Relaxed structures from a DFT study of an adlayer of CH3O on Si-terminated tetragonal MoSi2(112)

They can include metastable forms and reference structures, such as a clean host or a free molecule. Learned potentials proposed many of the starting structures, and made any amorphous part.

A slab (C15H45Mo24O15Si60), relaxed in rev-vdW-DF2 with the first 48 atoms held:
159
Lattice="12.8556 0 0 -3.222 9.6417 0 0 0 25" pbc="T T F"
Si 3.178 3.18 6
Si 9.606 3.18 6
Si -0.039 6.394 6
Si 6.389 6.394 6
Si 3.172 9.608 6
Si 9.6 9.608 6
Si 5.609 2.397 6.673
Si 12.036 2.397 6.673
Si 2.392 5.611 6.673
Si 8.82 5.611 6.673
Si -0.825 8.825 6.673
Si 5.603 8.825 6.673
Mo 1.581 1.583 7.321
Mo 8.009 1.583 7.321
Mo 4.793 4.797 7.321
Mo 11.22 4.797 7.321
Mo 1.576 8.011 7.321
Mo 8.004 8.011 7.321
Si 3.982 0.769 7.968
Si 10.41 0.769 7.968
Si 0.765 3.983 7.968
Si 7.193 3.983 7.968
Si 3.977 7.197 7.968
Si 10.404 7.197 7.968
Si 3.196 3.199 8.641
Si 9.624 3.199 8.641
Si -0.02 6.413 8.641
Si 6.407 6.413 8.641
Si 3.191 9.627 8.641
Si 9.619 9.627 8.641
Mo 5.597 2.385 9.289
Mo 12.024 2.385 9.289
Mo 2.38 5.599 9.289
Mo 8.808 5.599 9.289
Mo -0.836 8.813 9.289
Mo 5.591 8.813 9.289
Si 1.57 1.571 9.937
Si 7.997 1.571 9.937
Si 4.781 4.785 9.937
Si 11.209 4.785 9.937
Si 1.564 7.999 9.937
Si 7.992 7.999 9.937
Si 4 0.787 10.609
Si 10.428 0.787 10.609
Si 0.784 4.001 10.609
Si 7.212 4.001 10.609
Si 3.995 7.215 10.609
Si 10.423 7.215 10.609
Mo 3.197 3.19 11.244
Mo 9.621 3.2 11.206
Mo -0.051 6.385 11.232
Mo 9.601 9.607 11.234
Mo 6.41 6.398 11.267
Mo 3.191 9.62 11.363
Si 5.605 2.356 11.928
Si 12.017 2.406 11.863
Si 2.375 5.585 11.922
Si 8.844 5.606 11.949
Si -0.849 8.852 11.961
Si 5.604 8.864 11.98
Si 4.895 4.774 12.482
Si 1.484 7.985 12.54
Si 1.608 1.622 12.6
Si 8.094 1.688 12.566
Si -1.574 4.734 12.574
Si 8.054 8.083 12.709
Mo 0.817 3.96 13.134
Mo 7.227 3.974 13.142
Mo 10.476 0.867 13.155
Mo 4.004 7.147 13.197
Mo 3.977 0.849 13.258
Mo -2.397 7.265 13.253
Si 0.093 0.057 13.738
Si 6.401 6.698 13.723
Si -0.082 6.728 13.773
Si 2.932 9.534 13.909
Si -0.669 2.322 14.438
Si 9.312 2.888 14.354
Si 2.696 2.787 14.479
Si 5.296 2.831 14.464
Si 3.454 5.021 14.474
Si 9.722 5.255 14.516
O 0.485 5.402 14.724
O 7.067 5.515 14.763
O 2.978 8.043 14.909
Si 5.463 8.604 14.956
O 7.512 0.321 15.1
O 6.78 9.633 15.213
O -0.242 9.514 15.292
H 1.031 7.931 15.504
H 8.244 8.158 15.479
Si -1.535 8.35 15.551
H 2.002 6.479 15.779
C 2.008 7.559 15.801
H 11.858 0.173 16.02
O 8.739 2.634 15.951
C 0.212 4.911 16.044
C 7.857 9.066 15.969
O 11.789 2.309 16.064
O 2.152 2.521 16.068
H 0.675 3.93 16.075
O 5.229 2.866 16.164
H -0.867 4.853 16.217
O 3.499 5.057 16.158
O 9.748 5.107 16.186
C 6.819 5.408 16.168
H 6.013 0.995 16.31
H 5.752 5.249 16.337
C 6.955 0.474 16.435
H 4.045 1.27 16.378
C 3.543 0.324 16.541
H 7.418 4.565 16.51
O 5.343 7.883 16.472
H 7.139 6.335 16.652
O -0.796 7.276 16.651
O -2.427 9.221 16.721
H 0.682 5.556 16.788
H 2.26 7.898 16.812
H 3.558 9.142 16.887
H 1.036 9.241 16.933
H 7.652 1.053 17.028
H 7.533 8.826 16.983
H 9.278 6.934 17.052
C 9.364 2.479 17.2
H 2.749 0.458 17.276
H 9.861 1.501 17.282
H 0.461 1.78 17.328
C 9.557 5.905 17.319
H 3.872 6.744 17.278
C -0.502 2.283 17.35
C 2.483 2.892 17.388
C 5.828 2.944 17.43
H 6.917 2.929 17.365
H 10.096 3.269 17.396
C 3.53 5.72 17.394
H 3.537 3.136 17.495
H 1.884 3.757 17.71
H -0.392 3.303 17.763
C 5.58 8.251 17.818
H 2.533 5.71 17.868
H 10.48 5.921 17.912
H 5.899 9.297 17.936
H 11.679 1.734 18.026
H 8.596 2.539 17.998
H 5.524 3.865 17.951
H 8.76 5.474 17.952
H 0.807 7.129 17.96
C -0.274 7.346 17.96
H 2.244 2.066 18.079
H 5.495 2.09 18.053
H 4.217 5.195 18.079
C -2.712 9.044 18.088
H 6.354 7.59 18.248
H 9.093 9.312 18.287
H -2.56 8.017 18.441
H 4.661 8.118 18.417
H -0.405 8.32 18.447
H -0.748 6.577 18.6
H 1.137 0.071 18.711

A slab (C16H48Mo24O16Si60), relaxed in rev-vdW-DF2 with the first 48 atoms held:
164
Lattice="12.8556 0 0 -3.222 9.6417 0 0 0 25" pbc="T T F"
Si 3.178 3.18 6
Si 9.606 3.18 6
Si -0.039 6.394 6
Si 6.389 6.394 6
Si 3.172 9.608 6
Si 9.6 9.608 6
Si 5.609 2.397 6.673
Si 12.036 2.397 6.673
Si 2.392 5.611 6.673
Si 8.82 5.611 6.673
Si -0.825 8.825 6.673
Si 5.603 8.825 6.673
Mo 1.581 1.583 7.321
Mo 8.009 1.583 7.321
Mo 4.793 4.797 7.321
Mo 11.22 4.797 7.321
Mo 1.576 8.011 7.321
Mo 8.004 8.011 7.321
Si 3.982 0.769 7.968
Si 10.41 0.769 7.968
Si 0.765 3.983 7.968
Si 7.193 3.983 7.968
Si 3.977 7.197 7.968
Si 10.404 7.197 7.968
Si 3.196 3.199 8.641
Si 9.624 3.199 8.641
Si -0.02 6.413 8.641
Si 6.407 6.413 8.641
Si 3.191 9.627 8.641
Si 9.619 9.627 8.641
Mo 5.597 2.385 9.289
Mo 12.024 2.385 9.289
Mo 2.38 5.599 9.289
Mo 8.808 5.599 9.289
Mo -0.836 8.813 9.289
Mo 5.591 8.813 9.289
Si 1.57 1.571 9.937
Si 7.997 1.571 9.937
Si 4.781 4.785 9.937
Si 11.209 4.785 9.937
Si 1.564 7.999 9.937
Si 7.992 7.999 9.937
Si 4 0.787 10.609
Si 10.428 0.787 10.609
Si 0.784 4.001 10.609
Si 7.212 4.001 10.609
Si 3.995 7.215 10.609
Si 10.423 7.215 10.609
Mo 3.2 3.201 11.25
Mo 9.621 3.182 11.206
Mo 6.4 6.385 11.198
Mo 9.589 9.624 11.229
Mo -0.021 6.409 11.33
Mo 3.191 9.598 11.374
Si 5.599 2.388 11.909
Si 8.842 5.566 11.906
Si 12.005 2.361 11.967
Si 2.402 5.6 11.993
Si 5.642 8.822 11.952
Si -0.993 8.913 12.079
Si -1.567 4.709 12.516
Si 4.899 4.797 12.475
Si 1.375 8.169 12.494
Si 1.619 1.647 12.555
Si 8.101 1.66 12.573
Si 8.031 8.118 12.556
Mo 0.809 3.939 13.128
Mo 7.231 3.954 13.112
Mo 10.337 7.128 13.145
Mo 10.407 0.872 13.196
Mo 4.022 0.957 13.278
Mo 4.148 7.157 13.253
Si 6.535 6.691 13.625
Si -0.197 6.748 13.802
Si 6.238 0.019 13.909
Si 9.232 2.847 14.408
O 2.503 8.027 14.431
Si 2.726 2.893 14.463
Si 5.343 2.868 14.491
Si 9.924 5.101 14.512
Si -0.529 2.16 14.551
Si 3.625 5.104 14.669
O 0.501 5.455 14.699
O 7.141 5.495 14.689
O 9.447 8.292 14.955
Si 5.326 8.402 15.075
O 6.61 9.531 15.111
Si -0.651 8.515 15.216
Si 0.606 0.143 15.336
O 7.303 0.051 15.41
O 3.795 0.029 15.461
H 1.905 6.588 15.7
H 7.584 7.804 15.663
H 8.815 6.578 15.811
C 2.363 7.568 15.761
C 8.632 7.634 15.897
O 8.566 2.611 16.009
O 2.172 2.527 16.059
O 11.807 2.746 16.085
C 0.284 5.109 16.069
C 6.828 5.22 16.052
O 5.345 2.723 16.186
H 0.79 4.16 16.209
H 7.26 4.241 16.242
O 9.997 5.026 16.206
H 5.748 5.229 16.2
H 3.35 7.471 16.2
H 10.475 1.443 16.277
H -0.782 5.008 16.259
H 1.751 8.243 16.348
C 10.163 0.419 16.408
O 3.634 5.089 16.382
O 5.417 7.704 16.607
H 5.88 0.771 16.691
H 0.706 5.87 16.723
H 7.28 5.968 16.711
O -0.758 7.718 16.729
C 6.874 0.358 16.759
C 3.719 0.496 16.823
H 4.088 1.506 16.832
H 7.771 9.496 16.828
H 8.861 7.961 16.912
O 0.385 0.308 16.994
H 9.31 0.363 17.081
H 2.689 0.458 17.184
H 7.546 1.105 17.165
C 8.996 2.91 17.317
C -0.686 2.713 17.441
C 2.431 2.903 17.394
H 10.051 3.141 17.367
C 10.045 5.681 17.448
H 10.499 6.668 17.355
H 3.662 9.085 17.362
C 5.716 3.033 17.498
H 1.122 9.5 17.463
H 0.333 2.385 17.594
H 3.473 3.16 17.559
C 3.378 5.682 17.629
H 6.789 2.936 17.659
H 1.821 3.764 17.696
H 8.453 3.776 17.728
H 3.848 6.664 17.736
H 5.409 4.05 17.784
H 2.297 5.793 17.811
H -0.809 3.72 17.883
H 9.033 5.781 17.883
C 5.953 7.736 17.914
H 7.031 7.948 17.926
H 11.519 2.022 18.009
H 8.8 2.059 18.003
H 0.903 7.481 17.992
C -0.196 7.575 18.011
H 2.165 2.069 18.066
H 5.221 2.328 18.197
H 10.637 5.072 18.152
C -2.932 9.441 18.29
H 3.769 5.032 18.431
H 5.801 6.748 18.379
H -2.626 8.387 18.367
H -0.594 6.66 18.482
H 5.449 8.493 18.542
H -0.442 8.428 18.667
H 8.883 9.527 18.663
H 0.927 0.39 18.976

A slab (C16H48Mo24O16Si60), relaxed in rev-vdW-DF2 with the first 48 atoms held:
164
Lattice="12.8556 0 0 -3.222 9.6417 0 0 0 25" pbc="T T F"
Si 3.178 3.18 6
Si 9.606 3.18 6
Si -0.039 6.394 6
Si 6.389 6.394 6
Si 3.172 9.608 6
Si 9.6 9.608 6
Si 5.609 2.397 6.673
Si 12.036 2.397 6.673
Si 2.392 5.611 6.673
Si 8.82 5.611 6.673
Si -0.825 8.825 6.673
Si 5.603 8.825 6.673
Mo 1.581 1.583 7.321
Mo 8.009 1.583 7.321
Mo 4.793 4.797 7.321
Mo 11.22 4.797 7.321
Mo 1.576 8.011 7.321
Mo 8.004 8.011 7.321
Si 3.982 0.769 7.968
Si 10.41 0.769 7.968
Si 0.765 3.983 7.968
Si 7.193 3.983 7.968
Si 3.977 7.197 7.968
Si 10.404 7.197 7.968
Si 3.196 3.199 8.641
Si 9.624 3.199 8.641
Si -0.02 6.413 8.641
Si 6.407 6.413 8.641
Si 3.191 9.627 8.641
Si 9.619 9.627 8.641
Mo 5.597 2.385 9.289
Mo 12.024 2.385 9.289
Mo 2.38 5.599 9.289
Mo 8.808 5.599 9.289
Mo -0.836 8.813 9.289
Mo 5.591 8.813 9.289
Si 1.57 1.571 9.937
Si 7.997 1.571 9.937
Si 4.781 4.785 9.937
Si 11.209 4.785 9.937
Si 1.564 7.999 9.937
Si 7.992 7.999 9.937
Si 4 0.787 10.609
Si 10.428 0.787 10.609
Si 0.784 4.001 10.609
Si 7.212 4.001 10.609
Si 3.995 7.215 10.609
Si 10.423 7.215 10.609
Mo 3.195 3.204 11.245
Mo 9.629 3.183 11.208
Mo 6.387 6.394 11.204
Mo -0.018 6.421 11.31
Mo 3.192 9.6 11.376
Mo 9.611 9.624 11.424
Si 5.591 2.401 11.894
Si 8.806 5.549 11.902
Si 5.631 8.839 11.946
Si -0.873 8.858 11.926
Si 11.996 2.379 11.959
Si 2.392 5.592 12.004
Si -1.571 4.725 12.505
Si 4.873 4.809 12.485
Si 1.439 8.146 12.533
Si 1.633 1.701 12.604
Si 8.089 1.672 12.561
Si 7.981 8.068 12.576
Mo 0.768 3.965 13.147
Mo 7.199 3.951 13.11
Mo 10.368 7.051 13.091
Mo 10.376 0.903 13.206
Mo 4.014 0.983 13.258
Mo 4.124 7.175 13.261
Si 6.494 6.691 13.647
Si -0.16 6.744 13.767
Si 6.233 0.11 13.907
Si -2.647 9.524 14.045
Si 9.187 2.891 14.424
O 2.492 8.1 14.422
Si 5.347 2.862 14.487
Si 2.741 3.006 14.468
Si 9.856 5.114 14.541
Si 11.989 2.573 14.64
Si 3.618 5.205 14.699
O 0.584 5.529 14.716
O 7.173 5.52 14.7
O 9.665 8.068 14.896
Si -0.717 8.577 15.011
Si 5.304 8.428 15.067
O 6.547 9.616 15.13
O -0.199 0.899 15.303
O 3.635 0.129 15.435
O 7.278 0.094 15.418
H 7.704 8.198 15.439
H 1.931 6.652 15.692
C 2.297 7.665 15.754
C 8.632 7.782 15.802
H 8.533 6.713 15.861
O 8.522 2.661 16.026
C 6.777 5.218 16.033
O 2.179 2.733 16.088
H 5.69 5.221 16.123
C 0.25 5.263 16.075
O 5.312 2.729 16.186
H 7.198 4.239 16.232
H -0.833 5.236 16.2
O 9.85 5.21 16.229
O 11.614 2.986 16.262
H 0.707 4.304 16.296
H 3.257 7.66 16.259
H 1.591 8.302 16.273
H 10.465 1.454 16.383
O 3.602 5.216 16.411
C 10.024 0.469 16.458
O -1.025 7.845 16.543
O 5.424 7.731 16.598
H 5.774 0.636 16.71
C 0.28 0.674 16.657
H 0.666 6.037 16.725
H 7.181 5.961 16.726
H -2.477 9.33 16.71
C 6.827 0.405 16.756
C 3.62 0.566 16.801
H 4.004 1.57 16.813
H 8.894 8.176 16.789
H 1.014 1.437 16.865
H 9.104 0.517 17.033
H 7.491 9.437 16.961
H 7.37 1.277 17.096
H 2.614 0.53 17.211
C 8.913 2.988 17.34
H 12.299 0.723 17.354
C 2.458 3.075 17.425
H 9.949 3.275 17.397
H 3.783 9.181 17.405
H 1.035 9.558 17.416
C 5.658 3.059 17.498
C 9.79 5.829 17.486
H 10.191 6.841 17.456
C -0.816 3.12 17.594
H 3.502 3.301 17.599
C 3.357 5.834 17.648
H 0.241 2.916 17.744
H 6.728 2.987 17.681
H 8.324 3.829 17.736
H 1.872 3.947 17.742
H 3.828 6.816 17.731
H 5.333 4.076 17.769
H 2.276 5.956 17.834
H 8.752 5.872 17.862
C -0.537 7.722 17.857
C 5.998 7.727 17.889
H 0.56 7.782 17.934
H 7.095 7.791 17.867
H 8.748 2.132 18.027
H -1.008 4.143 17.958
H 2.177 2.24 18.099
H 5.168 2.352 18.198
H 10.361 5.234 18.217
H 11.477 2.429 18.252
H -0.828 6.742 18.266
H 5.736 6.781 18.388
H 3.752 5.198 18.46
H -0.965 8.5 18.519
H 5.621 8.56 18.51

A slab (C16H48Mo24O16Si60), relaxed in rev-vdW-DF2 with the first 48 atoms held:
164
Lattice="12.8556 0 0 -3.222 9.6417 0 0 0 25" pbc="T T F"
Si 3.178 3.18 6
Si 9.606 3.18 6
Si -0.039 6.394 6
Si 6.389 6.394 6
Si 3.172 9.608 6
Si 9.6 9.608 6
Si 5.609 2.397 6.673
Si 12.036 2.397 6.673
Si 2.392 5.611 6.673
Si 8.82 5.611 6.673
Si -0.825 8.825 6.673
Si 5.603 8.825 6.673
Mo 1.581 1.583 7.321
Mo 8.009 1.583 7.321
Mo 4.793 4.797 7.321
Mo 11.22 4.797 7.321
Mo 1.576 8.011 7.321
Mo 8.004 8.011 7.321
Si 3.982 0.769 7.968
Si 10.41 0.769 7.968
Si 0.765 3.983 7.968
Si 7.193 3.983 7.968
Si 3.977 7.197 7.968
Si 10.404 7.197 7.968
Si 3.196 3.199 8.641
Si 9.624 3.199 8.641
Si -0.02 6.413 8.641
Si 6.407 6.413 8.641
Si 3.191 9.627 8.641
Si 9.619 9.627 8.641
Mo 5.597 2.385 9.289
Mo 12.024 2.385 9.289
Mo 2.38 5.599 9.289
Mo 8.808 5.599 9.289
Mo -0.836 8.813 9.289
Mo 5.591 8.813 9.289
Si 1.57 1.571 9.937
Si 7.997 1.571 9.937
Si 4.781 4.785 9.937
Si 11.209 4.785 9.937
Si 1.564 7.999 9.937
Si 7.992 7.999 9.937
Si 4 0.787 10.609
Si 10.428 0.787 10.609
Si 0.784 4.001 10.609
Si 7.212 4.001 10.609
Si 3.995 7.215 10.609
Si 10.423 7.215 10.609
Mo 3.198 3.19 11.204
Mo 9.622 3.189 11.239
Mo -0.073 6.407 11.265
Mo 6.407 6.396 11.266
Mo 9.626 9.629 11.278
Mo 3.201 9.599 11.386
Si 5.566 2.372 11.942
Si 12.002 2.397 11.908
Si 5.624 8.834 11.921
Si 2.395 5.542 11.959
Si 8.84 5.553 11.956
Si -0.849 8.865 11.984
Si 1.662 1.667 12.549
Si 4.844 4.73 12.503
Si 1.508 8.127 12.548
Si 8.08 1.681 12.61
Si 11.23 4.746 12.603
Si 7.99 8.081 12.568
Mo 0.755 3.917 13.126
Mo 7.183 3.939 13.144
Mo 3.995 7.107 13.119
Mo 3.951 0.939 13.214
Mo 10.469 0.918 13.243
Mo -2.415 7.273 13.243
Si 0.05 6.584 13.665
Si 6.375 6.683 13.707
Si 9.512 9.541 13.781
Si 3.701 9.616 13.988
Si 2.768 2.952 14.444
O 2.603 8.278 14.405
Si 9.14 2.984 14.497
Si -0.742 2.466 14.606
Si 5.567 2.516 14.646
Si 3.493 5.192 14.643
O 0.745 5.424 14.715
O 6.852 5.399 14.705
O 9.069 6.614 14.888
Si -0.807 8.219 14.949
Si 5.561 8.432 14.951
Si 10.021 5.198 15.051
O 0.231 0.862 15.247
O 0.127 9.618 15.217
O 9.922 0.015 15.27
O 6.326 0.921 15.402
H 8.383 8.433 15.445
H 1.735 6.961 15.663
C 2.388 7.822 15.721
C 8.851 7.566 15.92
O 8.624 2.637 16.124
O 2.165 2.706 16.073
C 0.431 5.157 16.077
C 6.754 5.183 16.099
H 3.347 7.543 16.138
O 11.664 2.854 16.215
O 5.153 3.011 16.238
H -0.642 5.175 16.241
H 0.854 4.18 16.273
H 7.185 4.202 16.272
O 3.467 5.325 16.339
H 1.933 8.605 16.306
H 5.709 5.231 16.405
H 9.795 7.815 16.391
C 3.571 0.473 16.545
H 4.051 1.439 16.459
O -0.955 7.629 16.54
O 5.431 7.677 16.487
C 10.136 0.392 16.632
C 0.464 0.532 16.617
H 10.592 1.374 16.626
C 6.778 0.607 16.739
O 10.247 5.264 16.725
H 0.895 5.909 16.716
H 7.317 5.93 16.653
H 8.16 7.194 16.677
H -2.147 9.277 16.687
H 4.044 9.275 16.73
H 12.384 0.361 17.149
H 2.64 0.561 17.087
H 0.988 1.364 17.062
H 7.485 1.357 17.052
H 7.57 9.304 17.115
H 0.984 9.444 17.125
H 9.196 0.417 17.182
H 5.922 0.569 17.418
C 2.526 3.016 17.393
C -0.765 3.002 17.547
C 8.948 2.961 17.453
H 3.534 3.387 17.469
C 5.6 3.063 17.57
H 9.981 3.252 17.573
C 3.264 5.838 17.625
H 0.31 2.917 17.674
H 6.671 2.912 17.681
H 3.514 6.902 17.721
H 1.866 3.788 17.816
H 8.325 3.791 17.82
C -0.378 7.572 17.824
C 5.798 7.646 17.845
H 0.716 7.695 17.822
H -1.071 3.99 17.926
H 5.364 4.05 18.006
H 2.219 5.716 17.951
C 9.831 5.789 17.965
H 6.862 7.866 18.02
H 2.428 2.13 18.056
H 8.751 2.099 18.124
H 8.739 5.718 18.103
H 10.121 6.84 18.092
H 11.623 2.23 18.19
H 5.088 2.304 18.19
H 5.608 6.638 18.244
H -0.594 6.589 18.271
H 3.886 5.287 18.352
H 5.206 8.366 18.445
H -0.81 8.352 18.481
H 10.3 5.202 18.776

A slab (C16H48Mo24O16Si60), relaxed in rev-vdW-DF2 with the first 48 atoms held:
164
Lattice="12.8556 0 0 -3.222 9.6417 0 0 0 25" pbc="T T F"
Si 3.178 3.18 6
Si 9.606 3.18 6
Si -0.039 6.394 6
Si 6.389 6.394 6
Si 3.172 9.608 6
Si 9.6 9.608 6
Si 5.609 2.397 6.673
Si 12.036 2.397 6.673
Si 2.392 5.611 6.673
Si 8.82 5.611 6.673
Si -0.825 8.825 6.673
Si 5.603 8.825 6.673
Mo 1.581 1.583 7.321
Mo 8.009 1.583 7.321
Mo 4.793 4.797 7.321
Mo 11.22 4.797 7.321
Mo 1.576 8.011 7.321
Mo 8.004 8.011 7.321
Si 3.982 0.769 7.968
Si 10.41 0.769 7.968
Si 0.765 3.983 7.968
Si 7.193 3.983 7.968
Si 3.977 7.197 7.968
Si 10.404 7.197 7.968
Si 3.196 3.199 8.641
Si 9.624 3.199 8.641
Si -0.02 6.413 8.641
Si 6.407 6.413 8.641
Si 3.191 9.627 8.641
Si 9.619 9.627 8.641
Mo 5.597 2.385 9.289
Mo 12.024 2.385 9.289
Mo 2.38 5.599 9.289
Mo 8.808 5.599 9.289
Mo -0.836 8.813 9.289
Mo 5.591 8.813 9.289
Si 1.57 1.571 9.937
Si 7.997 1.571 9.937
Si 4.781 4.785 9.937
Si 11.209 4.785 9.937
Si 1.564 7.999 9.937
Si 7.992 7.999 9.937
Si 4 0.787 10.609
Si 10.428 0.787 10.609
Si 0.784 4.001 10.609
Si 7.212 4.001 10.609
Si 3.995 7.215 10.609
Si 10.423 7.215 10.609
Mo 3.175 9.603 11.208
Mo 9.603 9.603 11.209
Mo -0.004 6.428 11.282
Mo 6.423 6.427 11.282
Mo 3.209 3.196 11.391
Mo 9.637 3.196 11.391
Si 5.577 2.298 11.949
Si 12.004 2.297 11.95
Si 2.339 5.638 12.013
Si 8.767 5.638 12.013
Si -0.873 8.842 11.953
Si 5.555 8.842 11.953
Si 1.567 1.524 12.519
Si 7.995 1.525 12.52
Si -1.567 4.794 12.463
Si 4.861 4.795 12.463
Si 1.631 8.108 12.54
Si 8.058 8.108 12.54
Mo 0.715 3.881 13.106
Mo 7.143 3.882 13.106
Mo 3.982 0.734 13.154
Mo 10.409 0.733 13.154
Mo -2.35 7.233 13.221
Mo 4.077 7.232 13.22
Si -0.12 6.107 13.82
Si 6.309 6.108 13.821
Si 3.144 3.825 14.051
Si 9.572 3.825 14.052
Si 2.689 9.284 14.443
Si 9.115 9.283 14.444
Si -0.55 2.118 14.57
Si 5.876 2.119 14.569
O 2.903 0.183 14.951
O 9.332 0.18 14.951
Si 2.839 6.034 14.997
Si 9.269 6.034 14.999
Si -1.496 8.603 14.991
Si 4.933 8.6 14.991
O 2.003 2.982 15.055
O 8.431 2.983 15.055
O 4.54 3.32 15.158
O 10.968 3.318 15.158
O 1.022 6.306 15.296
O 7.451 6.305 15.297
H -1.453 5.309 15.469
H 4.974 5.311 15.469
C -1.273 4.341 15.942
C 5.155 4.343 15.942
O 1.993 8.791 15.927
O 8.419 8.791 15.928
H -0.198 4.167 15.961
H 6.229 4.169 15.96
H 3.729 1.688 16.059
H 10.154 1.687 16.058
C 3.084 0.834 16.215
C 9.511 0.833 16.215
O -0.215 1.828 16.286
O 6.211 1.83 16.285
C 2.035 3.431 16.406
C 8.463 3.43 16.407
H 1.635 4.436 16.482
H 8.063 4.435 16.484
H 2.102 1.144 16.575
H 8.527 1.141 16.573
H -0.557 6.53 16.599
C 0.525 6.463 16.645
H 5.872 6.527 16.599
C 6.954 6.462 16.646
O -1.525 8.291 16.621
O 4.903 8.288 16.622
O 3.176 6.177 16.659
O 9.605 6.176 16.66
H 3.059 3.433 16.784
H 9.487 3.431 16.784
H 3.546 0.152 16.912
H 9.973 0.153 16.913
H 1.45 2.759 17.023
H 7.878 2.756 17.023
H 4.744 4.343 16.951
H 11.171 4.342 16.951
H 0.93 7.378 17.058
H 7.358 7.377 17.058
H 0.812 5.615 17.277
H 7.242 5.614 17.279
C 2.418 8.968 17.253
C 8.844 8.966 17.254
H -3.165 9.638 17.314
H 3.265 9.639 17.312
C -0.638 2.238 17.57
C 5.79 2.24 17.569
H 4.692 2.273 17.681
H 11.119 2.272 17.68
H 2.692 8.008 17.685
H 9.119 8.006 17.686
H -0.24 3.226 17.861
H 6.188 3.228 17.86
H 1.61 9.4 17.873
H 8.036 9.398 17.874
C 3.222 5.751 17.985
C 9.652 5.75 17.986
C -1.262 8.518 17.979
C 5.166 8.517 17.979
H 2.788 4.753 18.163
H 9.221 4.75 18.163
H -0.234 8.227 18.246
H 6.193 8.224 18.247
H -0.262 1.522 18.319
H 6.167 1.524 18.318
H 4.267 5.725 18.349
H -1.392 9.574 18.27
H 5.036 9.573 18.269
H 10.697 5.726 18.35
H 9.094 6.448 18.64
H 2.666 6.451 18.639
H -1.947 7.917 18.593
H 4.479 7.918 18.593
